Relaxed structures: Mg3Al2Se6

In Mg3Al2Se6, a fraction x of the Mg atoms was replaced by Ca. Every composition used one cell of 11 atoms with 3 of these sites, and the atoms and the lattice relaxed.

Mg3Al2Se6 (R3), relaxed in HSE06 (our DFT code):
{"group": "R3", "cell": {"a": 7.175, "c": 19.7}, "sites": [["Al", "3a", 0, 0, 0.4949], ["Al", "3a", 0, 0, 0.8314], ["Mg", "9b", 0.0249, 0.3526, 0.667], ["Se", "3a", 0, 0, 0.0538], ["Se", "3a", 0, 0, 0.3721], ["Se", "3a", 0, 0, 0.7095], ["Se", "9b", 0.0017, 0.3662, 0.202]]}

Mg3Al2Se6 (R3), relaxed in optPBE-vdW (VASP):
{"group": "R3", "cell": {"a": 7.187, "c": 19.904}, "sites": [["Al", "3a", 0, 0, 0.1684], ["Al", "3a", 0, 0, 0.5045], ["Mg", "9b", 0.0052, 0.3133, 0.0001], ["Se", "3a", 0, 0, 0.2906], ["Se", "3a", 0, 0, 0.6277], ["Se", "3a", 0, 0, 0.9451], ["Se", "9b", 0.0218, 0.3348, 0.1315]]}

Mg3Al2Se6 (R3), relaxed in B3PW91 (VASP):
{"group": "R3", "cell": {"a": 7.185, "c": 19.737}, "sites": [["Al", "3a", 0, 0, 0.1686], ["Al", "3a", 0, 0, 0.5052], ["Mg", "9b", 0.0058, 0.3143, 0.9996], ["Se", "3a", 0, 0, 0.2904], ["Se", "3a", 0, 0, 0.6279], ["Se", "3a", 0, 0, 0.9467], ["Se", "9b", 0.034, 0.3351, 0.1312]]}

Mg3Al2Se6 (R3), relaxed in BLYP (SIESTA):
{"group": "R3", "cell": {"a": 7.343, "c": 20.124}, "sites": [["Al", "3a", 0, 0, 0.4956], ["Al", "3a", 0, 0, 0.8325], ["Mg", "9b", 0.0241, 0.3513, 0.6671], ["Se", "3a", 0, 0, 0.0516], ["Se", "3a", 0, 0, 0.372], ["Se", "3a", 0, 0, 0.7099], ["Se", "9b", 0.002, 0.3632, 0.202]]}

CaMg2Al2Se6 (P1), relaxed in PBEsol (our DFT code):
11
Lattice="3.7837 2.0932 6.407 -3.6258 2.1022 6.3185 0.0867 -4.3231 6.4024" pbc="T T T"
Se -0.401 -0.096 1.206
Ca -1.378 2.096 6.884
Se 0.165 -0.303 7.015
Al 0.232 -0.147 9.409
Se -0.659 2.106 9.949
Se 2.478 -0.361 10.238
Se -1.297 -1.723 10.408
Mg -1.022 2.202 12.558
Mg 2.675 -0.365 12.782
Se 0.256 0.13 13.43
Al 0.348 0.009 15.801

CaMg2Al2Se6 (P1), relaxed in optPBE-vdW (VASP):
11
Lattice="3.7997 2.1192 6.5287 -3.6716 2.1282 6.4565 0.0718 -4.3548 6.5259" pbc="T T T"
Ca -1.391 2.128 6.988
Se 0.157 -0.297 7.178
Se 3.405 2.034 7.692
Al 0.207 -0.141 9.604
Se -0.725 2.129 10.171
Se 2.481 -0.327 10.46
Se -1.295 -1.796 10.587
Mg -1.065 2.23 12.808
Mg 2.643 -0.328 13.032
Se 0.222 0.162 13.747
Al 0.301 0.028 16.146

CaMg2Al2Se6 (P1), relaxed in B3PW91 (VASP):
11
Lattice="3.8176 2.1031 6.501 -3.663 2.1222 6.4106 0.094 -4.3473 6.4938" pbc="T T T"
Ca -1.364 2.111 6.931
Se 0.191 -0.308 7.151
Se 3.442 2.011 7.612
Al 0.226 -0.139 9.544
Se -0.63 2.118 10.121
Se 2.447 -0.42 10.425
Se -1.336 -1.689 10.532
Mg -1.027 2.192 12.739
Mg 2.683 -0.337 12.977
Se 0.27 0.148 13.686
Al 0.331 0.023 16.056

CaMg2Al2Se6 (P1), relaxed in BLYP (SIESTA):
11
Lattice="3.8625 2.1506 6.6519 -3.7371 2.1685 6.5783 0.0782 -4.4195 6.646" pbc="T T T"
Se -0.332 -0.077 1.075
Ca -1.394 2.16 7.007
Se 0.16 -0.271 7.346
Al 0.199 -0.112 9.809
Se -0.751 2.161 10.405
Se -1.321 -1.825 10.739
Se 2.504 -0.324 10.668
Mg -1.076 2.235 13.09
Mg 2.68 -0.301 13.288
Se 0.218 0.136 14.056
Al 0.272 0.028 16.495

Ca2MgAl2Se6 (P1), relaxed in PBEsol (our DFT code):
11
Lattice="3.5474 1.7584 6.519 -3.9469 1.8276 6.7174 -0.1415 -4.5903 6.9354" pbc="T T T"
Ca -1.684 1.693 7.291
Se 3.125 1.406 7.501
Se -0.273 -0.781 7.599
Al -0.048 -0.453 9.925
Se -0.905 1.831 10.22
Se 2.158 -0.695 10.863
Se -1.689 -1.678 11.308
Ca -1.861 1.139 12.788
Mg 2.041 -1.17 13.438
Se -0.255 -0.535 14.359
Al -0.204 -0.504 16.71

Ca2MgAl2Se6 (P1), relaxed in r2SCAN (our DFT code):
11
Lattice="3.6035 1.7981 6.5611 -3.9697 1.8533 6.7433 -0.1363 -4.6127 6.9542" pbc="T T T"
Ca -1.665 1.744 7.316
Se 3.205 1.507 7.528
Se -0.252 -0.754 7.624
Al -0.057 -0.458 9.958
Se -0.844 1.848 10.284
Se 2.132 -0.774 10.909
Se -1.729 -1.665 11.32
Ca -1.81 1.218 12.882
Mg 2.1 -1.094 13.509
Se -0.205 -0.505 14.438
Al -0.184 -0.491 16.784

Ca2MgAl2Se6 (P1), relaxed in optPBE-vdW (VASP):
11
Lattice="3.6306 1.7999 6.6135 -3.985 1.8357 6.7945 -0.1463 -4.6302 7.0183" pbc="T T T"
Ca -1.684 1.725 7.358
Se 3.222 1.499 7.638
Se -0.251 -0.773 7.679
Al -0.046 -0.472 10.043
Se -0.921 1.842 10.357
Se 2.189 -0.698 10.996
Se -1.706 -1.743 11.419
Ca -1.808 1.203 12.997
Mg 2.12 -1.128 13.606
Se -0.202 -0.543 14.545
Al -0.174 -0.517 16.92

Ca3Al2Se6 (R3), relaxed in HSE06 (our DFT code):
{"group": "R3", "cell": {"a": 7.404, "c": 20.174}, "sites": [["Al", "3a", 0, 0, 0.1713], ["Al", "3a", 0, 0, 0.503], ["Ca", "9b", 0.0249, 0.3532, 0.6806], ["Se", "3a", 0, 0, 0.2863], ["Se", "3a", 0, 0, 0.6185], ["Se", "3a", 0, 0, 0.9425], ["Se", "9b", 0.0004, 0.6028, 0.7893]]}

Ca3Al2Se6 (R3), relaxed in optPBE-vdW (VASP):
{"group": "R3", "cell": {"a": 7.38, "c": 20.246}, "sites": [["Al", "3a", 0, 0, 0.1713], ["Al", "3a", 0, 0, 0.5023], ["Ca", "9b", 0.0264, 0.3535, 0.682], ["Se", "3a", 0, 0, 0.2868], ["Se", "3a", 0, 0, 0.6182], ["Se", "3a", 0, 0, 0.9411], ["Se", "9b", 0.0007, 0.6167, 0.7885]]}

Ca3Al2Se6 (R3), relaxed in B3PW91 (VASP):
{"group": "R3", "cell": {"a": 7.432, "c": 20.249}, "sites": [["Al", "3a", 0, 0, 0.1713], ["Al", "3a", 0, 0, 0.5034], ["Ca", "9b", 0.0242, 0.3534, 0.68], ["Se", "3a", 0, 0, 0.286], ["Se", "3a", 0, 0, 0.6188], ["Se", "3a", 0, 0, 0.9429], ["Se", "9b", 0.0002, 0.5994, 0.7896]]}

Ca3Al2Se6 (R3), relaxed in BLYP (SIESTA):
{"group": "R3", "cell": {"a": 7.616, "c": 20.56}, "sites": [["Al", "3a", 0, 0, 0.1712], ["Al", "3a", 0, 0, 0.5047], ["Ca", "9b", 0.0238, 0.3559, 0.6785], ["Se", "3a", 0, 0, 0.2871], ["Se", "3a", 0, 0, 0.6217], ["Se", "3a", 0, 0, 0.9443], ["Se", "9b", 0.0725, 0.7389, 0.1222]]}
